Relaxed structures from a DFT study of interstitial H in amorphous Ga-Zn oxide (Ga:Zn = 1:1)

They can include metastable forms and reference structures, such as a clean host or a free molecule. Learned potentials proposed many of the starting structures, and made any amorphous part.

A periodic cell (Ga36HO90Zn36, charge -1), relaxed in r2SCAN:
163
Lattice="12.6926 0 0 0 12.6926 0 0 0 12.6926" pbc="T T T"
Zn 10.671 2.764 0.142
O 10.949 7.873 0.086
O 4.263 9.392 0.055
O 5.599 3.047 0.232
O 7.623 12.659 0.293
O 1.975 3.486 0.406
O 11.56 4.726 0.426
Ga 7.357 6.779 0.377
O 4.343 12.611 0.416
O 8.686 2.936 0.646
Ga 2.473 9.262 0.74
Zn 7.264 10.711 0.744
Ga 1.186 1.88 0.797
O 8.867 5.884 0.927
O 9.267 10.447 1.09
Ga 8.183 1.312 1.384
O 12.158 2.287 1.378
H 0.447 6.636 1.383
O 0.593 9.081 1.447
O 2.256 11.035 1.39
Ga 5.104 8.78 1.542
O 11.964 11.837 1.473
O 4.037 5.381 1.594
O 6.081 7.242 1.605
Ga 3.368 12.406 1.949
Ga 10.183 11.693 2.04
Ga 5.781 2.993 2.107
Zn 2.803 4.071 2.12
O 2.127 1.091 2.197
O 3.39 8.34 2.195
O 6.085 10.169 2.227
Ga 0.61 10.756 2.179
O 9.657 0.718 2.291
Zn 12.075 4.239 2.316
O 6.698 4.537 2.429
Zn 8.698 4.502 2.373
O 6.751 1.52 2.523
Ga 12.578 7.623 2.52
Ga 5.418 5.869 2.676
Zn 11.104 1.805 3.007
O 10.318 3.568 3.128
O 4.276 3.013 3.179
O 1.276 3.846 3.239
O 10.897 8.178 3.155
O 12.194 5.787 3.532
O 4.19 12.118 3.614
Zn 6.023 0.26 3.826
Ga 2.72 7.899 3.833
Zn 1.62 1.988 3.861
O 7.949 8.724 3.936
O 10.351 11.357 3.892
Ga 6.763 10.077 3.979
O 0.766 10.983 3.957
O 7.576 11.764 4.038
O 8.815 5.578 4.07
Zn 10.47 6.573 4.095
O 0.892 7.977 4.051
Zn 9.785 9.314 4.145
O 12.494 1.345 4.342
O 5.546 6.706 4.262
Ga 1.097 5.343 4.391
O 2.792 6.138 4.416
Zn 7.466 6.927 4.558
Zn 12.086 12.065 4.57
Ga 4.417 2.772 4.998
Zn 10.015 4.162 4.977
O 2.998 9.285 5.006
Ga 3.82 10.922 5.05
Ga 8.989 11.799 5.211
O 5.773 1.554 5.307
Zn 0.999 9.543 5.255
O 5.606 10.438 5.422
O 2.737 2.136 5.522
Zn 4.328 6.233 5.675
O 9.373 10.13 5.927
O 0.697 4.543 5.964
O 10.587 5.899 6.018
O 10.695 2.75 6.089
O 4.585 4.291 6.053
Ga 12.152 1.671 6.181
O 2.78 11.617 6.435
O 11.826 12.511 6.422
O 7.718 7.003 6.48
O 8.583 0.305 6.559
Zn 2.381 0.771 6.918
Ga 6.681 1.472 6.887
Zn 1.927 3.512 6.914
O 12.624 9.591 6.861
Zn 12.104 5.414 7.069
Ga 9.299 6.484 7.161
O 4.639 7.281 7.257
Zn 6.058 10.701 7.311
Zn 9.615 1.871 7.39
O 7.901 2.784 7.357
O 0.769 1.961 7.454
Ga 9.4 9.637 7.673
Ga 12.215 11.258 7.696
Zn 6.457 7.087 7.849
Ga 4.671 4.079 7.876
O 6.243 12.654 7.922
O 5.388 2.394 8.1
O 0.564 6.646 8.064
O 9.892 7.946 8.163
Ga 0.519 8.429 8.202
O 7.747 10.253 8.348
Ga 2.865 11.075 8.33
O 4.564 10.174 8.38
Zn 8.286 12.15 8.354
O 2.961 4.008 8.454
O 8.903 5.23 8.461
Ga 3.932 8.42 8.5
O 2.229 9.146 8.519
O 10.56 10.89 8.488
O 3.265 0.283 8.633
Ga 7.492 4.019 8.663
O 5.98 5.097 8.685
O 10.889 1.389 8.77
O 11.518 4.511 8.758
O 0.954 11.456 8.856
Ga 4.944 0.881 9.065
Zn 12.336 2.709 9.13
Zn 0.238 5.575 9.648
O 7.143 7.628 9.632
Ga 9.958 4.443 9.895
Zn 9.121 7.449 9.935
O 12.573 8.895 9.883
O 8.559 0.286 10.051
O 4.19 7.575 10.098
Zn 11.046 10.135 10.217
O 8.163 3.538 10.289
Ga 2.715 3.642 10.3
O 0.876 3.687 10.349
Zn 5.677 6.391 10.346
Zn 7.299 9.449 10.303
Ga 10.089 1.283 10.421
Ga 1.234 10.2 10.496
Zn 2.308 0.395 10.607
O 2.85 11.2 10.607
O 5.724 0.729 10.694
O 3.415 2.006 10.704
O 9.41 9.332 10.775
O 10.672 3.017 10.892
O 10.012 6.021 10.875
Zn 2.649 6.947 11.002
O 3.564 5.091 11.058
Ga 7.217 12.534 11.219
O 0.814 6.317 11.326
O 6.527 10.803 11.426
O 12.391 10.884 11.425
O 1.808 8.786 11.746
Zn 4.466 11.056 11.799
O 6.468 5.577 11.946
Zn 0.003 8.033 11.946
O 10.625 0.616 12.04
O 0.988 0.727 12.054
Zn 7.415 3.757 12.059
Zn 4.658 1.545 12.156
Zn 0.64 4.584 12.232
Ga 12.164 12.414 12.359
Zn 4.651 4.797 12.575
O 7.763 8.479 12.588
Ga 9.517 9.035 12.621
Ga 10.425 6.082 12.671

A periodic cell (Ga36HO90Zn36, charge -1), relaxed in HSE06:
163
Lattice="12.6926 0 0 0 12.6926 0 0 0 12.6926" pbc="T T T"
Zn 10.666 2.766 0.137
O 10.909 7.865 0.116
O 4.297 9.412 0.064
O 5.591 3.042 0.232
O 7.618 12.673 0.284
O 1.956 3.468 0.416
O 11.554 4.731 0.426
Ga 7.351 6.774 0.369
O 4.331 12.62 0.413
O 8.681 2.932 0.643
Ga 2.524 9.289 0.748
Zn 7.264 10.728 0.739
Ga 1.173 1.862 0.795
O 8.849 5.867 0.913
O 9.264 10.452 1.085
H 0.349 6.699 1.326
Ga 8.184 1.314 1.38
O 12.152 2.283 1.375
O 2.264 11.035 1.409
Ga 5.129 8.776 1.542
O 0.597 9.08 1.466
O 11.953 11.825 1.46
O 4.037 5.361 1.598
O 6.079 7.23 1.599
Ga 3.371 12.417 1.949
Ga 10.178 11.693 2.039
Ga 5.782 2.989 2.101
Zn 2.809 4.034 2.112
O 2.119 1.087 2.196
O 3.408 8.338 2.182
O 6.101 10.16 2.231
Ga 0.608 10.768 2.168
O 9.655 0.716 2.281
Zn 12.082 4.239 2.31
O 6.694 4.526 2.433
Zn 8.697 4.509 2.378
O 6.756 1.524 2.517
Ga 12.56 7.638 2.573
Ga 5.419 5.857 2.666
Zn 11.098 1.809 3.003
O 10.334 3.579 3.131
O 4.283 2.997 3.177
O 1.28 3.844 3.245
O 10.897 8.181 3.212
O 12.233 5.812 3.506
O 4.202 12.124 3.604
Zn 6.033 0.274 3.827
Ga 2.737 7.907 3.821
Zn 1.605 1.98 3.865
O 0.743 10.988 3.941
O 10.333 11.368 3.892
O 7.939 8.729 3.958
Ga 6.763 10.083 3.984
O 8.826 5.572 4.075
Zn 10.488 6.553 4.114
O 0.918 7.989 4.052
O 7.572 11.765 4.05
Zn 9.767 9.33 4.158
O 12.482 1.336 4.348
O 5.553 6.684 4.25
Ga 1.12 5.343 4.384
O 2.8 6.154 4.408
Zn 7.467 6.921 4.559
Zn 12.069 12.058 4.58
Ga 4.413 2.766 4.995
Zn 10.004 4.149 4.983
O 3.019 9.306 4.965
Ga 3.836 10.937 5.042
Zn 1.031 9.567 5.243
Ga 8.981 11.805 5.219
O 5.778 1.565 5.307
O 5.61 10.446 5.421
O 2.74 2.124 5.521
Zn 4.341 6.223 5.667
O 9.372 10.148 5.938
O 0.721 4.577 5.965
O 10.596 5.886 6.026
O 10.698 2.738 6.084
O 4.573 4.279 6.053
Ga 12.145 1.653 6.188
O 2.798 11.619 6.427
O 11.833 12.503 6.432
O 7.733 6.978 6.475
O 8.582 0.312 6.56
O 12.636 9.602 6.833
Zn 2.377 0.762 6.929
Ga 6.677 1.481 6.887
Zn 1.928 3.506 6.901
Zn 12.125 5.431 7.079
Ga 9.309 6.478 7.162
O 4.663 7.287 7.24
Zn 6.055 10.703 7.315
Zn 9.606 1.879 7.379
O 0.764 1.967 7.444
O 7.889 2.791 7.359
Ga 9.41 9.646 7.678
Ga 12.228 11.245 7.702
Zn 6.473 7.076 7.84
Ga 4.671 4.064 7.872
O 6.248 12.659 7.911
O 5.382 2.382 8.097
O 0.563 6.662 8.077
O 9.876 7.948 8.157
Ga 0.551 8.447 8.166
O 7.757 10.261 8.345
Ga 2.86 11.054 8.318
O 2.967 3.99 8.447
O 2.264 9.143 8.414
O 4.577 10.174 8.397
Zn 8.277 12.156 8.356
O 8.902 5.229 8.459
Ga 3.949 8.417 8.479
O 10.579 10.872 8.495
O 3.275 0.26 8.633
Ga 7.492 4.026 8.662
O 5.975 5.085 8.678
O 10.877 1.416 8.768
O 11.511 4.544 8.774
O 0.971 11.464 8.843
Ga 4.948 0.862 9.049
Zn 12.322 2.742 9.126
O 7.131 7.631 9.627
Zn 0.201 5.636 9.68
O 12.633 8.93 9.826
Ga 9.947 4.45 9.9
Zn 9.11 7.447 9.931
O 8.545 0.31 10.047
O 4.165 7.559 10.072
Zn 11.072 10.062 10.208
Ga 2.704 3.639 10.288
O 8.154 3.552 10.286
O 0.87 3.709 10.34
Zn 5.668 6.398 10.336
Zn 7.31 9.46 10.289
Ga 10.083 1.291 10.413
Ga 1.216 10.18 10.531
Zn 2.288 0.372 10.59
O 2.829 11.173 10.617
O 5.708 0.717 10.683
O 3.377 1.999 10.705
O 9.412 9.318 10.778
O 10.656 3.023 10.889
O 9.99 6.019 10.883
Zn 2.634 6.942 11.001
O 3.546 5.079 11.061
Ga 7.211 12.547 11.215
O 0.805 6.325 11.37
O 6.54 10.815 11.42
O 12.38 10.867 11.437
O 1.816 8.78 11.792
Zn 4.471 11.068 11.788
O 6.452 5.582 11.941
O 10.627 0.619 12.02
O 0.974 0.71 12.058
Zn 4.641 1.551 12.136
Zn 7.411 3.763 12.06
Zn 0.633 4.563 12.217
Zn 0.097 7.966 12.298
Ga 12.149 12.403 12.345
Zn 4.645 4.793 12.57
O 7.757 8.472 12.59
Ga 9.502 9.035 12.622
Ga 10.41 6.078 12.671

A periodic cell (Ga36HO90Zn36, charge -1), relaxed in r2SCAN:
163
Lattice="12.6926 0 0 0 12.6926 0 0 0 12.6926" pbc="T T T"
Zn 10.729 2.868 0.088
O 1.544 6.438 0.052
O 5.581 2.939 0.226
O 10.965 7.884 0.209
O 7.588 0.026 0.301
O 2.074 3.412 0.308
O 11.736 4.857 0.324
Ga 7.368 6.673 0.332
O 4.302 12.579 0.431
Ga 2.646 9.371 0.617
Ga 1.201 1.857 0.683
O 8.707 2.984 0.692
H 2.179 6.364 0.788
Zn 7.244 10.787 0.805
O 8.921 5.844 0.88
O 9.224 10.436 1.116
O 12.2 2.326 1.302
Ga 8.244 1.327 1.381
O 2.222 10.999 1.418
O 11.888 11.813 1.394
O 3.974 5.362 1.515
O 6.049 7.193 1.51
Ga 5.149 8.766 1.469
O 0.45 8.944 1.726
Ga 3.333 12.413 1.949
Zn 2.848 3.922 2.033
O 2.095 1.095 2.149
Ga 5.811 2.965 2.092
O 3.373 8.34 2.078
Ga 0.551 10.772 2.127
Ga 10.153 11.661 2.1
Zn 12.196 4.299 2.178
O 6.066 10.144 2.245
O 9.696 0.722 2.314
Zn 8.706 4.442 2.273
O 6.67 4.557 2.313
O 6.856 1.574 2.578
Ga 5.358 5.851 2.605
Zn 11.155 1.859 2.93
O 10.481 3.689 3.061
Ga 12.487 7.95 3.119
O 4.302 3.003 3.163
O 1.276 3.867 3.151
O 12.4 6.05 3.268
O 10.733 8.168 3.439
O 4.223 12.204 3.583
Zn 6.076 0.292 3.812
Zn 1.588 1.985 3.808
Ga 2.755 7.998 3.793
O 0.723 11.024 3.902
O 10.319 11.325 3.944
O 7.6 11.749 3.942
O 8.75 5.457 4.017
Zn 10.416 6.398 4.022
O 7.819 8.652 4.019
Ga 6.728 10.08 4.004
O 5.518 6.653 4.205
O 12.484 1.339 4.298
Ga 1.189 5.374 4.276
O 2.843 6.2 4.272
Zn 9.606 9.307 4.328
O 1.004 8.13 4.435
Zn 7.413 6.818 4.569
Zn 12.049 12.039 4.622
Zn 9.905 4.081 4.925
O 3.226 9.381 4.858
Ga 4.408 2.749 4.991
Ga 3.925 11.048 5.033
Ga 8.938 11.845 5.205
O 5.746 1.525 5.326
Zn 1.328 9.89 5.418
O 2.709 2.116 5.461
O 5.679 10.6 5.478
Zn 4.318 6.224 5.644
O 0.712 4.571 5.821
O 10.625 2.735 6.012
O 4.55 4.276 6.045
O 10.546 5.826 5.976
O 9.16 10.173 5.983
Ga 12.115 1.719 6.108
O 2.667 11.551 6.335
O 11.691 12.603 6.428
O 7.652 6.706 6.492
O 8.522 0.314 6.561
Zn 1.914 3.524 6.826
O 12.605 9.826 6.765
Zn 2.319 0.735 6.851
Ga 6.641 1.447 6.925
Zn 12.18 5.541 6.927
Ga 9.268 6.357 7.177
Zn 9.568 1.875 7.34
O 7.855 2.796 7.314
O 4.619 7.207 7.276
O 0.732 1.989 7.377
Zn 6.05 10.72 7.406
Ga 9.322 9.617 7.7
Ga 12.138 11.377 7.727
O 0.559 6.849 7.796
Ga 4.699 4.063 7.877
Zn 6.43 6.982 7.882
Ga 0.511 8.61 8.046
O 6.233 12.654 7.981
O 5.352 2.36 8.124
O 9.778 7.892 8.118
O 2.264 9.202 8.231
O 2.945 3.974 8.379
O 7.706 10.22 8.437
O 10.458 10.926 8.441
Ga 2.857 11.044 8.374
Zn 8.317 12.121 8.368
O 3.252 0.23 8.494
Ga 3.897 8.375 8.512
O 4.582 10.131 8.464
O 9.009 5.066 8.55
O 11.9 4.672 8.715
O 6.062 4.995 8.728
O 10.726 1.646 8.841
Ga 7.559 3.855 8.793
O 0.896 11.621 8.861
Ga 4.86 0.88 9.114
Zn 12.379 2.694 9.101
Zn 0.594 5.923 9.514
O 7.062 7.574 9.653
O 12.585 9.074 9.706
Ga 10.394 4.738 9.766
Zn 9.032 7.506 9.947
O 8.58 0.189 10.082
O 4.053 7.483 10.109
Ga 2.728 3.496 10.198
Zn 10.973 10.116 10.156
O 7.936 2.915 10.321
Zn 5.563 6.289 10.343
Zn 7.237 9.394 10.349
Ga 9.702 1.682 10.406
Zn 2.141 0.38 10.457
O 3.496 1.852 10.541
O 0.929 3.29 10.454
O 2.785 11.184 10.523
Ga 1.054 10.325 10.559
O 5.562 0.357 10.724
O 10.121 6.208 10.824
Zn 2.504 6.553 10.809
O 9.387 9.324 10.792
O 10.521 3.34 10.9
O 3.73 4.875 10.915
Ga 7.231 12.474 11.214
O 12.17 11.027 11.364
O 6.612 10.738 11.534
Zn 4.518 11.162 11.66
O 6.504 5.458 11.897
O 1.568 9.058 11.881
O 0.933 0.643 12.02
O 10.517 0.948 11.984
Zn 7.393 3.636 12.031
Zn 0.781 4.624 12.004
Zn 4.626 1.471 12.122
Ga 11.953 12.565 12.278
Zn 4.653 4.688 12.546
O 7.806 8.355 12.547
Ga 10.466 6.11 12.629
Zn 0.171 8.004 12.629
Ga 9.51 9.023 12.635
O 4.37 9.468 12.66

A periodic cell (Ga36HO90Zn36, charge -1), relaxed in HSE06:
163
Lattice="12.6926 0 0 0 12.6926 0 0 0 12.6926" pbc="T T T"
Zn 10.725 2.859 0.086
O 1.559 6.443 0.06
O 5.583 2.937 0.232
O 10.966 7.875 0.202
O 7.59 0.023 0.304
O 2.066 3.404 0.32
O 11.738 4.862 0.325
Ga 7.37 6.676 0.336
O 4.28 12.584 0.428
Ga 2.653 9.386 0.62
Ga 1.195 1.856 0.697
O 8.702 2.975 0.695
H 2.194 6.375 0.79
Zn 7.256 10.773 0.797
O 8.922 5.84 0.864
O 9.236 10.431 1.112
O 12.196 2.327 1.305
Ga 8.239 1.325 1.383
O 2.221 10.995 1.444
O 11.886 11.8 1.384
O 3.983 5.355 1.516
O 6.046 7.195 1.506
Ga 5.146 8.764 1.47
O 0.432 8.94 1.74
Zn 2.851 3.921 2.035
Ga 3.327 12.416 1.952
Ga 5.815 2.971 2.093
O 3.372 8.343 2.071
Ga 0.544 10.764 2.127
Ga 10.155 11.664 2.09
O 2.097 1.1 2.156
Zn 12.194 4.305 2.18
O 6.073 10.132 2.242
O 9.697 0.72 2.3
Zn 8.71 4.453 2.272
O 6.672 4.558 2.311
O 6.853 1.578 2.574
Ga 5.363 5.849 2.597
Zn 11.148 1.864 2.93
O 10.482 3.693 3.064
Ga 12.482 7.952 3.133
O 4.313 3.009 3.168
O 1.279 3.875 3.156
O 12.405 6.054 3.275
O 10.74 8.166 3.48
O 4.225 12.202 3.578
Zn 6.072 0.305 3.818
Zn 1.579 1.991 3.813
Ga 2.753 8.002 3.783
O 0.689 11.01 3.899
O 10.295 11.337 3.935
O 8.757 5.461 4.016
Zn 10.428 6.395 4.043
O 7.806 8.662 4.033
Ga 6.716 10.083 4.005
O 7.582 11.749 3.96
O 5.524 6.633 4.2
O 12.478 1.332 4.3
Ga 1.196 5.383 4.273
O 2.844 6.212 4.267
Zn 9.59 9.324 4.311
O 1.011 8.124 4.43
Zn 7.414 6.818 4.572
Zn 12.027 12.037 4.618
O 3.221 9.391 4.831
Zn 9.896 4.073 4.926
Ga 4.408 2.756 4.992
Ga 3.921 11.05 5.027
Ga 8.922 11.844 5.211
O 5.746 1.54 5.331
Zn 1.327 9.887 5.406
O 2.716 2.114 5.461
O 5.666 10.593 5.475
Zn 4.322 6.223 5.64
O 0.737 4.599 5.825
O 10.623 2.713 5.993
O 10.541 5.806 5.987
O 9.172 10.182 5.982
Ga 12.111 1.702 6.108
O 4.542 4.273 6.053
O 2.674 11.551 6.33
O 11.704 12.592 6.431
O 7.659 6.697 6.492
O 8.52 0.314 6.563
Zn 1.919 3.518 6.818
O 12.618 9.817 6.766
Zn 2.323 0.73 6.853
Ga 6.632 1.457 6.93
Zn 12.185 5.537 6.93
Ga 9.269 6.353 7.179
Zn 9.561 1.88 7.328
O 7.845 2.799 7.317
O 4.625 7.221 7.269
O 0.728 1.99 7.363
Zn 6.035 10.726 7.404
Ga 9.326 9.624 7.693
Ga 12.147 11.361 7.721
O 0.536 6.859 7.806
Ga 4.698 4.058 7.881
Zn 6.433 6.979 7.873
O 6.229 12.661 7.976
O 5.352 2.359 8.133
O 9.765 7.896 8.106
Ga 0.521 8.614 8.051
O 2.271 9.198 8.227
O 2.95 3.961 8.379
O 7.71 10.227 8.425
O 10.475 10.907 8.437
Ga 2.852 11.042 8.373
Zn 8.288 12.13 8.372
O 3.261 0.221 8.491
Ga 3.9 8.375 8.511
O 4.575 10.13 8.464
O 9.004 5.068 8.553
O 11.886 4.665 8.716
O 6.058 4.993 8.724
O 10.713 1.665 8.838
Ga 7.555 3.859 8.792
O 0.904 11.608 8.848
Ga 4.856 0.88 9.117
Zn 12.38 2.699 9.09
Zn 0.576 5.928 9.514
O 7.071 7.579 9.647
O 12.6 9.076 9.71
Ga 10.385 4.73 9.766
Zn 9.044 7.504 9.939
O 8.568 0.201 10.084
O 4.061 7.474 10.098
Ga 2.724 3.489 10.193
Zn 10.98 10.111 10.154
O 7.93 2.926 10.317
Zn 5.585 6.301 10.34
Zn 7.259 9.406 10.333
Ga 9.703 1.682 10.402
Zn 2.15 0.377 10.48
O 3.497 1.848 10.536
O 0.933 3.277 10.454
O 2.779 11.185 10.524
Ga 1.054 10.327 10.562
O 5.566 0.359 10.723
O 10.126 6.201 10.819
Zn 2.522 6.535 10.814
O 9.396 9.315 10.796
O 10.5 3.341 10.905
O 3.725 4.858 10.921
Ga 7.23 12.477 11.222
O 12.174 11.045 11.343
O 6.62 10.741 11.528
Zn 4.521 11.165 11.663
O 6.504 5.467 11.901
O 1.558 9.086 11.906
O 0.933 0.644 12.037
O 10.527 0.946 11.97
Zn 7.396 3.638 12.031
Zn 0.788 4.618 12.01
Zn 4.631 1.472 12.119
Ga 11.956 12.565 12.275
Zn 4.663 4.686 12.544
Ga 10.468 6.107 12.621
Zn 0.185 7.994 12.646
O 7.817 8.352 12.559
Ga 9.518 9.015 12.636
O 4.372 9.475 12.667

A periodic cell (Ga36HO90Zn36, charge -1), relaxed in r2SCAN:
163
Lattice="12.6926 0 0 0 12.6926 0 0 0 12.6926" pbc="T T T"
Zn 10.683 2.788 0.126
O 10.969 7.876 0.064
O 5.624 3.015 0.233
O 4.164 9.319 0.299
O 7.61 12.577 0.336
O 1.976 3.491 0.402
O 11.59 4.778 0.408
Ga 7.289 6.833 0.436
O 4.245 12.57 0.399
O 2.439 7.108 0.6
Ga 2.332 9.033 0.593
O 8.694 2.938 0.654
Ga 1.202 1.877 0.789
Zn 7.204 10.541 0.77
O 8.847 5.924 0.912
H 3.128 6.601 1.087
O 9.273 10.419 1.136
Ga 8.186 1.28 1.355
O 12.176 2.3 1.36
O 2.247 10.873 1.434
O 0.541 8.949 1.512
O 11.943 11.793 1.456
O 4.113 5.33 1.606
O 6.008 7.275 1.666
Ga 4.852 8.747 1.925
Ga 3.308 12.328 1.948
Ga 5.81 2.984 2.105
Zn 2.842 4.028 2.11
Ga 0.585 10.707 2.146
Ga 10.158 11.69 2.074
O 2.092 1.052 2.202
O 9.676 0.737 2.276
Zn 12.172 4.24 2.262
Zn 8.738 4.492 2.321
O 6.022 10.152 2.294
O 6.742 4.516 2.422
O 6.776 1.515 2.52
Ga 5.476 5.844 2.731
Ga 12.594 7.857 2.815
Zn 11.114 1.83 2.987
O 10.427 3.644 3.114
O 4.293 2.989 3.166
O 1.291 3.934 3.228
O 12.357 6.015 3.171
O 10.933 8.275 3.418
O 4.167 12.14 3.611
Ga 3.105 8.018 3.683
Zn 6.005 0.273 3.808
Zn 1.61 2.042 3.837
O 7.946 8.751 3.946
O 0.639 10.803 3.941
O 10.326 11.412 3.936
O 8.851 5.568 4.032
Zn 10.504 6.524 4.02
Ga 6.764 10.112 4.004
O 7.577 11.802 4.015
O 1.192 7.868 4.116
O 3.034 6.172 4.239
O 12.503 1.335 4.314
Ga 1.255 5.592 4.258
O 5.675 6.601 4.345
Zn 9.729 9.398 4.259
Zn 7.542 6.949 4.573
Zn 12.113 12.042 4.566
Ga 4.418 2.779 4.994
Zn 9.988 4.155 4.968
O 3.093 9.332 5.017
Ga 3.861 10.988 5.087
Ga 8.951 11.879 5.225
O 5.757 1.549 5.317
Zn 1.161 9.502 5.318
O 2.721 2.164 5.496
O 5.643 10.522 5.466
Zn 4.357 6.255 5.699
O 0.788 4.771 5.818
O 10.668 2.739 6.049
O 10.611 5.918 5.964
O 9.255 10.208 5.972
Ga 12.133 1.667 6.145
O 4.563 4.293 6.053
O 2.762 11.658 6.436
O 11.827 12.524 6.405
O 7.747 7.035 6.499
O 8.54 0.356 6.587
Zn 1.908 3.609 6.789
O 12.616 9.602 6.805
Zn 2.382 0.826 6.933
Ga 6.656 1.482 6.909
Zn 12.147 5.454 6.998
Ga 9.335 6.5 7.146
O 4.614 7.272 7.312
Zn 9.59 1.914 7.393
O 0.749 2.055 7.387
O 7.873 2.817 7.353
Zn 6.038 10.72 7.37
Ga 9.339 9.652 7.691
Ga 12.185 11.248 7.662
Zn 6.451 7.091 7.847
Ga 4.656 4.091 7.874
O 0.571 6.678 8.016
O 6.227 12.675 7.965
O 5.367 2.407 8.115
O 9.882 7.97 8.159
Ga 0.491 8.454 8.174
Ga 2.865 11.086 8.333
O 2.926 4.004 8.402
O 8.924 5.235 8.432
O 4.542 10.155 8.411
O 7.714 10.269 8.41
O 10.506 10.939 8.434
Zn 8.263 12.177 8.384
O 2.197 9.172 8.463
O 3.258 0.295 8.63
Ga 3.877 8.401 8.567
Ga 7.489 4.047 8.669
O 11.544 4.51 8.678
O 5.971 5.11 8.688
O 10.848 1.412 8.773
O 0.925 11.484 8.82
Ga 4.924 0.915 9.117
Zn 12.337 2.704 9.087
Zn 0.307 5.531 9.549
O 7.109 7.624 9.647
O 12.428 8.977 9.78
Ga 9.996 4.474 9.853
Zn 9.084 7.461 9.925
O 8.567 0.235 10.114
Ga 2.733 3.615 10.249
O 4.118 7.586 10.184
Zn 10.917 10.237 10.188
O 0.894 3.644 10.321
O 8.183 3.555 10.283
Zn 7.233 9.447 10.314
Ga 10.044 1.334 10.428
Zn 5.616 6.398 10.363
Ga 1.118 10.329 10.442
O 2.829 11.21 10.602
Zn 2.34 0.397 10.653
O 5.772 0.767 10.716
O 3.458 1.99 10.685
O 10.019 6.045 10.844
O 9.358 9.334 10.789
O 10.692 3.064 10.87
O 3.616 5.025 11.027
O 0.749 6.292 11.224
Zn 2.677 6.886 11.277
O 12.262 11.013 11.333
Ga 7.189 12.474 11.266
O 6.429 10.763 11.46
Zn 12.556 7.997 11.595
O 1.582 8.951 11.616
Zn 4.37 10.929 11.895
O 6.468 5.604 11.967
O 0.982 0.715 12.066
O 10.592 0.724 12.078
Zn 7.442 3.794 12.057
Zn 4.68 1.502 12.18
Zn 0.648 4.579 12.168
Ga 12.108 12.475 12.371
Zn 4.685 4.742 12.555
Ga 10.408 6.094 12.647
Ga 9.527 9.039 12.633
O 7.756 8.524 12.661
